Relaxed point defects in BiGaO3 (Pcca)

Each is one defect in a periodic cell, named by the atoms that it adds and removes. Nearby atoms may have rearranged, and its site needn't be the most stable one. Unless it was free, the lattice is the bulk crystal's, which may come from another functional.

One interstitial K atom (Bi16Ga16KO48, charge +1), loosely relaxed in r2SCAN:
81
Lattice="10.866 0 0 5.433 0 -9.9691 5.433 10.2796 0" pbc="T T T"
O 10.37 3.662 -9.731
O 15.925 3.71 -9.57
O 10.34 8.822 -9.641
O 15.794 8.915 -9.473
O 8.709 0.927 -9.277
O 14.219 0.904 -9.29
O 8.827 6.134 -9.294
O 14.343 6.061 -9.144
K 11.999 6.861 -9.11
Ga 8.986 2.71 -8.979
Bi 17.659 5.111 -8.861
Bi 12.149 10.158 -8.944
Bi 17.608 10.248 -8.822
Ga 15.07 2.404 -8.587
Ga 9.215 7.803 -8.559
Ga 14.931 7.655 -8.444
Bi 12.155 3.973 -8.345
O 11.129 2.213 -7.581
O 5.592 1.696 -7.525
O 8.12 3.396 -7.498
O 13.484 8.424 -7.452
O 18.786 8.586 -7.513
O 13.839 3.055 -7.371
O 16.245 6.986 -7.321
O 10.521 7.345 -7.19
Ga 6.789 2.624 -6.422
Ga 17.572 7.784 -6.319
Bi 9.424 0.057 -6.175
Bi 9.555 5.352 -6.156
Ga 12.081 7.815 -6.217
Bi 4.08 0.161 -6.059
Bi 14.919 5.198 -6.068
Ga 11.822 2.406 -5.857
O 5.973 4.094 -5.679
O 11.595 4.203 -5.583
O 16.85 9.323 -5.563
O 7.721 6.475 -5.516
O 11.404 9.352 -5.473
O 7.723 1.359 -5.444
O 13.158 6.615 -5.299
O 13.187 1.403 -5.199
O 10.468 1.523 -4.744
O 15.879 6.494 -4.564
O 10.498 6.557 -4.591
O 4.997 1.409 -4.541
O 8.804 4.164 -4.454
O 14.133 9.319 -4.466
O 8.726 9.288 -4.33
O 14.197 4.19 -4.231
Bi 6.834 5.207 -3.91
Bi 12.255 0.043 -3.79
Bi 6.805 0.211 -3.828
Bi 12.249 5.3 -3.788
Ga 14.847 7.765 -3.713
Ga 9.497 2.699 -3.605
Ga 9.551 7.785 -3.614
Ga 3.99 2.605 -3.544
O 8.153 6.989 -2.722
O 16.194 8.606 -2.658
O 8.138 1.954 -2.594
O 5.401 3.319 -2.482
O 10.887 3.319 -2.504
O 13.587 7.099 -2.518
O 2.712 1.837 -2.415
O 10.833 8.458 -2.397
Ga 6.708 7.72 -1.822
Ga 6.723 2.52 -1.452
Ga 12.133 2.516 -1.397
O 6.011 6.054 -1.413
Ga 12.19 7.663 -1.389
Bi 4.143 5.068 -1.254
Bi 9.512 10.102 -1.114
Bi 14.83 10.114 -1.125
Bi 9.412 5.011 -0.938
O 6.079 0.92 -0.766
O 11.342 0.992 -0.679
O 11.504 6.06 -0.74
O 7.586 8.847 -0.603
O 13.101 8.827 -0.269
O 7.705 3.532 -0.249
O 2.268 3.581 -0.227

Ti in place of one Ga atom (Bi16Ga15O48Ti, charge +1), loosely relaxed in r2SCAN:
80
Lattice="10.866 0 0 5.433 0 -9.9691 5.433 10.2796 0" pbc="T T T"
O 8.68 1.127 -9.464
O 15.763 3.925 -9.453
O 8.625 6.321 -9.476
O 10.385 9.007 -9.481
O 15.795 9.045 -9.462
O 14.134 1.102 -9.411
O 10.291 3.944 -9.369
O 14.089 6.286 -9.449
Bi 17.627 5.114 -8.864
Bi 12.243 10.217 -8.879
Bi 12.205 5.099 -8.842
Bi 17.658 10.235 -8.849
Ga 14.818 2.597 -8.592
Ga 9.452 7.7 -8.56
Ga 14.888 7.703 -8.573
Ga 9.46 2.522 -8.545
O 8.001 3.083 -7.46
O 13.486 3.29 -7.491
O 16.238 6.978 -7.463
O 13.501 8.417 -7.527
O 18.964 8.438 -7.491
O 10.778 1.813 -7.412
O 5.337 1.943 -7.445
O 10.773 6.949 -7.439
Ga 12.153 2.562 -6.377
Ga 12.157 7.698 -6.421
Ga 17.601 7.709 -6.408
Ti 6.662 2.524 -6.31
Bi 4.042 0.023 -6.099
Bi 9.489 5.177 -6.076
Bi 14.893 5.218 -6.089
Bi 14.962 10.278 -6.078
O 6.018 4.075 -5.552
O 7.628 1.178 -5.466
O 13.082 1.251 -5.452
O 11.386 4.016 -5.526
O 13.063 6.389 -5.475
O 11.388 9.137 -5.542
O 16.856 9.157 -5.526
O 7.66 6.429 -5.44
O 5.039 1.393 -4.674
O 10.371 1.258 -4.52
O 10.355 6.384 -4.524
O 15.808 6.429 -4.53
O 8.663 4.007 -4.387
O 14.141 4.042 -4.392
O 14.117 9.16 -4.354
O 8.76 9.237 -4.339
Bi 12.211 5.164 -3.854
Bi 12.22 0.043 -3.843
Bi 6.796 5.249 -3.82
Bi 12.201 10.231 -3.84
Ga 4.097 2.588 -3.589
Ga 9.508 7.722 -3.561
Ga 9.513 2.585 -3.548
Ga 14.938 7.718 -3.529
O 2.771 1.824 -2.509
O 8.18 1.802 -2.49
O 5.472 3.282 -2.505
O 10.906 3.279 -2.497
O 13.618 6.936 -2.461
O 8.148 6.986 -2.503
O 10.923 8.376 -2.505
O 16.322 8.424 -2.478
Ga 6.807 2.528 -1.437
Ga 12.252 2.527 -1.427
Ga 6.784 7.684 -1.389
Ga 12.25 7.657 -1.386
Bi 4.055 5.095 -1.1
Bi 9.485 5.106 -1.11
Bi 9.535 10.244 -1.123
Bi 14.953 10.233 -1.12
O 11.423 1.106 -0.587
O 5.971 6.235 -0.576
O 5.967 1.142 -0.544
O 13.07 3.874 -0.462
O 11.376 6.26 -0.54
O 7.676 9.019 -0.474
O 13.08 9.037 -0.483
O 7.655 3.846 -0.443

One interstitial H atom (Bi16Ga16HO48), relaxed in r2SCAN with the lattice free:
81
Lattice="10.9411 0.0022 -0.0007 -5.4712 -0.0075 9.9661 16.4096 -10.2786 0.0056" pbc="T T T"
O 8.712 -3.737 0.3
O 14.215 -9.017 0.484
O 19.688 -9.048 0.495
O 14.237 -3.914 0.455
O 10.431 -1.127 0.542
O 15.874 -6.282 0.562
O 10.359 -6.242 0.626
O 4.941 -1.136 0.562
Bi 17.829 -10.269 1.101
Bi 23.275 -10.236 1.11
Bi 17.748 -5.204 1.102
Bi 12.358 -5.08 1.114
Ga 4.157 -2.584 1.416
Ga 9.639 -2.545 1.428
Ga 15.073 -7.711 1.458
Ga 20.542 -7.722 1.451
O 5.533 -3.343 2.444
O 10.992 -3.323 2.435
O 16.438 -8.466 2.482
O 21.929 -8.444 2.471
O 19.161 -7.063 2.519
O 13.715 -7.005 2.52
O 2.787 -1.911 2.503
O 8.248 -1.901 2.487
Ga 6.851 -2.581 3.538
Ga 12.321 -2.573 3.54
Ga 12.315 -7.69 3.555
Ga 17.771 -7.733 3.573
Bi 15.044 -10.264 3.874
Bi 9.574 -5.179 3.86
Bi 15.019 -5.124 3.877
Bi 4.096 -0.001 3.855
O 11.495 -6.282 4.429
O 16.961 -6.278 4.366
O 0.537 -1.18 4.41
O 6.009 -1.149 4.371
O 18.602 -9.088 4.527
O 13.165 -9.04 4.491
O 13.141 -3.908 4.516
O 7.723 -3.875 4.553
O 21.352 -9.051 5.443
O 4.985 -3.884 5.419
O 10.392 -3.931 5.433
O 15.891 -9.072 5.484
O 8.748 -6.301 5.521
O 3.295 -1.151 5.523
O 8.702 -1.151 5.485
O 14.245 -6.254 5.576
Bi 23.226 -10.244 6.056
Bi 6.813 -5.129 6.063
Bi 12.285 -5.071 6.103
Bi 1.379 -0.03 6.079
Ga 9.351 -2.67 6.277
Ga 9.537 -7.729 6.386
Ga 14.996 -7.736 6.387
Ga 4.135 -2.563 6.382
O 13.623 -8.46 7.428
O 19.088 -8.477 7.408
O 8.063 -3.396 7.412
O 2.793 -3.349 7.411
O 10.864 -7.054 7.52
O -0.342 -1.991 7.532
O 5.442 -1.849 7.5
O 16.326 -7.078 7.564
H -0.247 -2.601 8.283
Ga 12.304 -7.712 8.513
Ga 17.803 -7.736 8.533
Ga 6.81 -2.574 8.539
Bi 4.221 -5.304 8.798
Bi 9.558 -5.183 8.827
Bi 15.068 -10.258 8.87
Bi 20.578 -10.21 8.865
Ga 2.066 -2.863 9.021
O 7.664 -6.294 9.375
O 13.137 -6.297 9.369
O -3.255 -1.173 9.381
O 2.232 -1.088 9.361
O 11.505 -9.051 9.505
O 16.956 -9.049 9.51
O 6 -3.952 9.473
O 11.53 -3.881 9.466

N in place of one O atom (Bi16Ga16NO47, charge -1), loosely relaxed in r2SCAN:
80
Lattice="10.866 0 0 5.433 0 -9.9691 5.433 10.2796 0" pbc="T T T"
O 14.019 1.326 -9.646
O 8.603 1.287 -9.54
O 8.645 6.376 -9.549
O 14.082 6.396 -9.547
O 15.738 4.011 -9.36
O 10.323 4.023 -9.342
O 10.25 9.203 -9.34
O 15.744 9.165 -9.324
Bi 12.258 0.009 -8.865
Bi 12.268 5.15 -8.85
Bi 17.678 5.123 -8.857
Bi 6.739 0.072 -8.803
Ga 9.506 7.691 -8.568
Ga 14.98 2.503 -8.533
Ga 9.515 2.551 -8.548
Ga 14.952 7.683 -8.537
O 13.506 3.225 -7.56
O 18.923 8.316 -7.566
N 5.403 1.618 -7.475
O 10.835 1.763 -7.473
O 8.151 3.234 -7.45
O 10.834 6.95 -7.467
O 16.268 6.876 -7.464
O 13.592 8.32 -7.434
Ga 6.721 2.49 -6.436
Ga 12.186 2.533 -6.419
Ga 12.193 7.672 -6.383
Ga 17.616 7.666 -6.411
Bi 4.118 0.067 -6.157
Bi 9.465 0.007 -6.097
Bi 9.471 5.149 -6.103
Bi 14.929 5.117 -6.098
O 5.993 3.99 -5.568
O 11.408 4.002 -5.59
O 16.842 9.142 -5.599
O 11.462 9.175 -5.583
O 13.113 1.26 -5.457
O 7.691 1.289 -5.364
O 7.65 6.379 -5.429
O 13.087 6.356 -5.433
O 10.396 1.255 -4.583
O 10.39 6.402 -4.568
O 15.805 6.367 -4.56
O 4.94 1.209 -4.506
O 14.141 3.993 -4.366
O 14.147 9.149 -4.361
O 8.73 4.045 -4.349
O 8.698 9.139 -4.325
Bi 6.769 5.118 -3.864
Bi 12.192 5.123 -3.878
Bi 17.677 10.262 -3.896
Bi 6.769 0.009 -3.848
Ga 4.089 2.54 -3.551
Ga 9.504 2.537 -3.601
Ga 9.494 7.676 -3.557
Ga 14.946 7.676 -3.575
O 2.761 1.768 -2.475
O 8.193 1.786 -2.484
O 5.49 3.199 -2.497
O 10.909 3.201 -2.532
O 8.192 6.857 -2.471
O 13.627 6.907 -2.476
O 10.901 8.337 -2.506
O 16.354 8.336 -2.538
Ga 6.861 2.522 -1.376
Ga 12.27 2.529 -1.429
Ga 6.85 7.672 -1.429
Ga 12.27 7.671 -1.421
Bi 9.528 0.023 -1.141
Bi 4.122 5.144 -1.11
Bi 9.542 5.14 -1.119
Bi 9.486 10.278 -1.092
O 13.034 4.01 -0.613
O 7.578 4.062 -0.633
O 7.594 9.157 -0.648
O 13.017 9.168 -0.629
O 11.356 1.228 -0.49
O 5.901 1.266 -0.421
O 5.917 6.416 -0.43
O 11.369 6.388 -0.439

N in place of one O atom (Bi16Ga16NO47, charge +1), loosely relaxed in r2SCAN:
80
Lattice="10.866 0 0 5.433 0 -9.9691 5.433 10.2796 0" pbc="T T T"
O 13.996 1.346 -9.677
O 8.714 1.335 -9.646
O 14.072 6.508 -9.621
O 8.615 6.438 -9.518
O 15.666 4.106 -9.359
O 15.782 9.191 -9.287
O 10.328 4.117 -9.245
O 10.291 9.253 -9.246
Ga 10.155 2.316 -9.055
Bi 6.845 0.265 -8.759
Bi 17.633 4.99 -8.849
Bi 12.302 5.23 -8.836
Bi 17.778 10.189 -8.838
Ga 14.851 2.609 -8.605
Ga 9.578 7.689 -8.56
Ga 14.993 7.684 -8.524
O 6.767 2.517 -7.908
N 5.393 1.821 -7.566
O 13.417 3.241 -7.58
O 16.322 6.844 -7.474
O 10.802 1.734 -7.421
O 10.82 6.885 -7.395
O 13.621 8.302 -7.415
O 19.032 8.379 -7.443
Ga 12.171 2.524 -6.392
Ga 17.632 7.648 -6.392
Ga 12.216 7.658 -6.371
Bi 9.459 0.02 -6.137
Bi 9.489 5.134 -6.064
Bi 9.471 10.169 -6.116
Bi 14.91 5.18 -6.042
Ga 6.255 2.305 -5.909
O 16.821 9.125 -5.608
O 13.1 1.19 -5.5
O 11.401 3.986 -5.545
O 5.98 4.064 -5.496
O 11.421 9.117 -5.534
O 7.692 6.398 -5.39
O 13.088 6.362 -5.377
O 7.656 1.238 -5.347
O 5.015 1.37 -4.665
O 10.387 1.241 -4.601
O 10.373 6.345 -4.578
O 15.824 6.404 -4.53
O 8.752 9.169 -4.354
O 8.698 4.01 -4.326
O 14.133 3.99 -4.326
O 14.139 9.151 -4.333
Bi 12.173 0.012 -3.911
Bi 12.2 5.088 -3.832
Bi 6.792 5.169 -3.802
Bi 12.27 10.187 -3.798
Ga 9.536 2.535 -3.583
Ga 9.531 7.663 -3.591
Ga 4.13 2.565 -3.506
Ga 14.971 7.701 -3.533
O 10.991 3.163 -2.581
O 2.824 1.698 -2.486
O 8.244 1.719 -2.477
O 5.576 3.16 -2.5
O 8.206 6.949 -2.463
O 10.952 8.234 -2.519
O 16.382 8.372 -2.51
O 13.69 6.9 -2.403
Ga 6.975 2.543 -1.382
Ga 12.341 2.527 -1.446
Ga 12.3 7.625 -1.361
Ga 6.871 7.729 -1.377
Bi 9.614 0.018 -1.087
Bi 9.547 5.243 -1.144
Bi 4.107 5.25 -1.071
Bi 9.48 10.185 -1.132
O 13.048 4.051 -0.675
O 13.003 9.2 -0.661
O 7.608 4.117 -0.639
O 7.614 9.24 -0.618
O 11.386 1.296 -0.448
O 11.375 6.38 -0.358
O 5.897 6.529 -0.353
O 5.929 1.421 -0.278

N in place of one O atom (Bi16Ga16NO47, charge +3, atomic moments summing to 1.5 μB), loosely relaxed in r2SCAN:
80
Lattice="10.866 0 0 5.433 0 -9.9691 5.433 10.2796 0" pbc="T T T"
O 10.435 8.973 -9.616
O 15.762 9.023 -9.596
O 10.409 3.942 -9.524
O 8.662 1.19 -9.4
O 14.214 6.216 -9.357
O 14.113 0.976 -9.272
O 8.693 6.275 -9.345
Bi 6.775 0.015 -8.878
Ga 14.037 2.739 -8.934
Bi 17.71 5.262 -8.868
Bi 17.554 10.152 -8.851
Bi 12.106 5.318 -8.837
Ga 9.473 2.642 -8.577
O 15.927 3.211 -8.56
Ga 9.449 7.805 -8.579
Ga 14.915 7.756 -8.555
N 5.621 2.365 -7.773
O 8.2 3.592 -7.525
O 10.863 7.086 -7.532
O 16.361 7.14 -7.535
O 13.528 8.495 -7.512
O 10.715 1.911 -7.404
O 13.308 3.444 -7.414
O 19.05 8.58 -7.431
Ga 12.244 7.734 -6.37
Ga 17.702 7.757 -6.375
Ga 12.08 2.545 -6.313
Bi 4.046 0.014 -6.092
Ga 7.309 2.838 -6.056
Bi 14.892 5.085 -6.132
Bi 9.595 5.198 -6.059
Bi 14.98 10.21 -6.137
O 7.547 1.045 -5.784
O 7.607 6.219 -5.673
O 12.931 6.158 -5.656
O 12.985 1.074 -5.634
O 5.9 3.85 -5.39
O 11.228 8.87 -5.291
O 16.762 8.964 -5.345
O 11.228 3.759 -5.204
O 8.531 3.709 -4.739
O 14.068 3.847 -4.586
O 14.009 8.936 -4.629
O 8.601 9.005 -4.625
O 10.283 1.061 -4.371
O 15.722 6.229 -4.416
O 4.865 1.084 -4.337
O 10.237 6.154 -4.162
Bi 6.833 0 -3.905
Bi 6.729 5.177 -3.922
Bi 17.648 10.26 -3.857
Bi 12.273 5.056 -3.81
Ga 9.751 7.893 -3.709
Ga 4.141 2.604 -3.586
Ga 9.608 2.615 -3.6
Ga 14.993 7.744 -3.611
O 16.355 8.523 -2.55
O 2.782 1.989 -2.461
O 8.193 1.965 -2.526
O 5.484 3.434 -2.507
O 10.856 3.42 -2.452
O 13.691 7.048 -2.454
O 11.015 8.625 -2.537
O 8.391 7.274 -2.358
Ga 6.795 2.569 -1.47
Ga 12.28 7.753 -1.467
Ga 12.217 2.586 -1.441
Bi 9.388 5.568 -1.37
Ga 6.779 7.812 -1.407
Bi 4.045 5.093 -1.158
Bi 4.04 0.051 -1.15
Bi 14.915 10.247 -1.123
O 6.085 6.211 -0.769
O 11.383 1.125 -0.654
O 11.353 6.292 -0.744
O 6.007 1.119 -0.621
O 13.022 3.928 -0.435
O 7.667 9.07 -0.4
O 7.764 3.735 -0.293
O 13.139 8.922 -0.33

N in place of one O atom (Bi16Ga16NO47, atomic moments summing to 0.7 μB), loosely relaxed in r2SCAN:
80
Lattice="10.866 0 0 5.433 0 -9.9691 5.433 10.2796 0" pbc="T T T"
O 8.64 1.241 -9.47
O 14.075 1.275 -9.466
O 8.639 6.402 -9.479
O 14.058 6.411 -9.474
O 10.32 3.986 -9.438
O 15.74 4.056 -9.391
O 10.285 9.174 -9.389
O 15.735 9.169 -9.374
Bi 12.207 5.182 -8.861
Bi 6.767 0.042 -8.835
Bi 12.185 0.069 -8.809
Bi 17.638 5.202 -8.836
Ga 9.5 2.585 -8.529
Ga 14.977 2.597 -8.541
Ga 9.554 7.71 -8.537
Ga 14.973 7.718 -8.531
O 5.467 1.867 -7.496
O 10.907 1.854 -7.539
O 10.939 6.975 -7.527
O 16.335 6.982 -7.482
O 8.171 3.306 -7.427
O 13.609 3.301 -7.443
O 13.626 8.435 -7.416
O 19.082 8.398 -7.409
Ga 6.812 2.558 -6.385
Ga 12.253 2.56 -6.399
Ga 12.258 7.695 -6.389
Ga 17.695 7.692 -6.382
Bi 9.479 5.094 -6.092
Bi 14.924 5.091 -6.083
Bi 9.479 10.227 -6.103
Bi 14.92 10.211 -6.093
O 13.013 1.103 -5.551
O 7.598 1.105 -5.548
O 5.918 3.889 -5.457
O 11.344 3.871 -5.462
O 7.604 6.247 -5.532
O 13.029 6.253 -5.527
O 11.346 9.022 -5.473
O 16.776 8.998 -5.441
O 8.627 3.855 -4.517
O 14.052 3.855 -4.51
O 8.62 8.998 -4.52
O 14.053 9.001 -4.503
O 4.866 1.1 -4.413
O 10.313 1.09 -4.415
O 10.297 6.228 -4.407
O 15.735 6.233 -4.395
Bi 6.771 5.09 -3.852
Bi 12.201 5.082 -3.866
Bi 12.199 10.228 -3.866
Bi 17.637 10.221 -3.864
Ga 4.109 2.56 -3.561
Ga 9.55 2.553 -3.578
Ga 9.526 7.693 -3.566
Ga 14.97 7.699 -3.558
O 5.503 3.338 -2.589
O 10.925 8.409 -2.569
O 8.213 1.849 -2.451
O 10.923 3.281 -2.543
O 16.347 8.437 -2.541
O 2.797 1.859 -2.404
O 8.201 7.011 -2.414
O 13.644 7.003 -2.407
Ga 6.843 2.625 -1.453
Ga 12.256 2.588 -1.405
Ga 6.799 7.724 -1.399
Ga 12.25 7.744 -1.411
Bi 4.037 0.009 -1.125
Bi 9.483 0.08 -1.095
Bi 4.04 5.195 -1.123
Bi 9.507 5.227 -1.107
O 7.604 4.086 -0.616
O 13.004 4.056 -0.561
O 12.943 9.283 -0.634
N 5.901 1.266 -0.508
O 5.893 6.404 -0.472
O 7.542 9.159 -0.514
O 11.351 1.288 -0.45
O 11.349 6.457 -0.434

N in place of one O atom (Bi16Ga16NO47, charge +2, atomic moments summing to 0.7 μB), loosely relaxed in r2SCAN:
80
Lattice="10.866 0 0 5.433 0 -9.9691 5.433 10.2796 0" pbc="T T T"
O 13.935 1.413 -9.715
O 8.658 6.344 -9.593
O 14.048 6.471 -9.636
O 8.714 1.204 -9.53
O 10.364 3.996 -9.325
O 15.74 4.029 -9.339
O 15.823 9.135 -9.213
O 10.169 9.238 -9.158
Bi 12.268 5.157 -8.858
Bi 17.705 5.117 -8.848
Bi 12.265 10.276 -8.812
Ga 9.5 7.614 -8.561
Bi 17.766 9.836 -8.587
Ga 9.521 2.546 -8.529
Ga 14.925 2.563 -8.545
Ga 14.885 7.675 -8.52
O 18.735 8.107 -7.625
O 10.877 1.731 -7.494
O 8.077 3.16 -7.529
O 13.521 3.169 -7.481
O 13.451 8.353 -7.537
O 5.33 1.734 -7.427
O 16.131 6.788 -7.433
O 10.783 6.9 -7.413
Ga 6.724 2.536 -6.401
Ga 12.151 7.676 -6.357
Ga 12.149 2.525 -6.349
Ga 17.389 7.516 -6.247
Bi 4.123 0.019 -6.052
Bi 9.457 0.094 -6.147
Bi 14.904 5.126 -6.068
Bi 9.525 5.164 -6.103
O 16.935 9.267 -5.805
O 6.01 4.047 -5.61
O 11.461 4.082 -5.594
O 11.438 9.209 -5.575
O 7.668 1.306 -5.391
O 13.151 6.47 -5.368
O 7.698 6.41 -5.347
O 13.232 1.466 -5.189
O 10.494 1.383 -4.751
O 15.942 6.546 -4.703
O 4.98 1.272 -4.563
O 10.412 6.461 -4.629
O 8.759 4.07 -4.312
O 8.698 9.203 -4.298
O 14.236 9.251 -4.327
O 14.193 4.106 -4.175
Bi 6.831 5.123 -3.871
Bi 17.59 10.23 -3.901
Bi 6.828 0.054 -3.83
Ga 3.678 2.343 -3.773
Bi 12.204 5.214 -3.832
Ga 9.643 2.585 -3.624
Ga 9.501 7.687 -3.588
Ga 14.955 7.697 -3.601
O 11.047 3.216 -2.576
O 8.432 1.697 -2.512
O 8.176 6.864 -2.508
O 13.68 6.92 -2.464
O 10.927 8.32 -2.542
O 16.364 8.323 -2.506
O 2.67 1.52 -2.401
O 5.161 2.834 -2.31
N 5.646 1.848 -1.538
Ga 12.257 2.492 -1.367
Ga 6.859 7.631 -1.393
Ga 12.283 7.67 -1.436
Bi 9.481 10.255 -1.166
Bi 4.127 5.096 -1.111
Bi 9.595 5.219 -1.126
Bi 15.033 10.188 -1.098
Ga 7.462 2.344 -1.047
O 7.629 4.124 -0.67
O 13.081 3.951 -0.575
O 7.525 9.158 -0.583
O 12.957 9.209 -0.607
O 11.293 1.251 -0.378
O 5.886 6.424 -0.384
O 11.408 6.395 -0.426

One Ga vacancy (Bi16Ga15O48, net moment 1 μB), relaxed in r2SCAN:
79
Lattice="-10.866 0 0 5.433 0 9.9691 -16.299 10.2796 0" pbc="T T T"
O -16.638 3.763 0.234
O -11.302 3.866 0.441
O -22.243 9.015 0.517
O -16.761 8.976 0.487
O -18.338 6.166 0.643
O -7.561 1.113 0.657
O -2.157 1.057 0.745
O -13.022 6.258 0.673
Bi -9.481 0.01 1.132
Ga -12.65 2.811 1.144
Bi -15.002 5.171 1.102
Bi -20.401 10.197 1.216
Bi -9.379 4.908 1.302
Ga -6.685 2.593 1.37
Ga -17.666 7.682 1.467
Ga -12.278 7.743 1.494
O -5.301 1.926 2.429
O -7.82 3.606 2.391
O -13.657 3.547 2.545
O -16.242 7.048 2.498
O -13.653 8.542 2.496
O -11.272 2.214 2.63
O -10.988 7.08 2.648
O -19.017 8.367 2.555
O -10.588 3.216 3.156
Ga -4.022 2.596 3.594
Ga -20.386 7.687 3.627
Ga -14.924 7.733 3.612
Bi -6.821 0.021 3.913
Bi -6.819 4.999 3.915
Bi -12.214 5.209 3.945
Bi -17.566 10.261 3.953
O -8.641 0.983 4.39
O -3.215 1.135 4.393
O -8.849 6.12 4.397
O -14.085 6.231 4.357
O -4.94 3.844 4.596
O -21.175 8.995 4.634
O -15.825 8.916 4.698
O -12.968 3.862 5.443
O -13.038 8.954 5.422
O -18.471 9.044 5.458
O -0.517 1.106 5.63
O -5.97 1.153 5.63
O -7.656 3.951 5.586
O -16.797 6.238 5.746
O -11.362 6.239 5.731
Bi -4.046 0 6.093
Bi 1.49 0.05 6.071
Bi -14.934 5.089 6.134
Bi -9.324 5.38 6.351
Ga -17.532 7.776 6.402
Ga -6.782 2.588 6.481
Ga -1.293 2.558 6.46
Ga -12.199 7.723 6.469
O -8.271 7.132 7.334
O -2.688 1.949 7.516
O -10.766 3.318 7.458
O -5.404 3.381 7.521
O -13.611 7.06 7.494
O -8.11 1.914 7.593
O -10.912 8.529 7.564
O -16.39 8.452 7.683
Ga -9.531 2.572 8.646
Ga -4.082 2.562 8.581
Ga -14.952 7.702 8.616
Ga -9.567 7.782 8.599
Bi -12.265 5.073 8.851
Bi -17.606 10.246 8.9
Bi -12.266 10.225 8.949
Bi -6.623 5.2 8.952
O -10.208 6.157 9.202
O -4.871 1.104 9.382
O 0.594 1.061 9.44
O -4.791 6.207 9.432
O -3.177 3.811 9.602
O -19.5 9.01 9.595
O -14.063 8.957 9.633
O -8.493 3.689 9.764
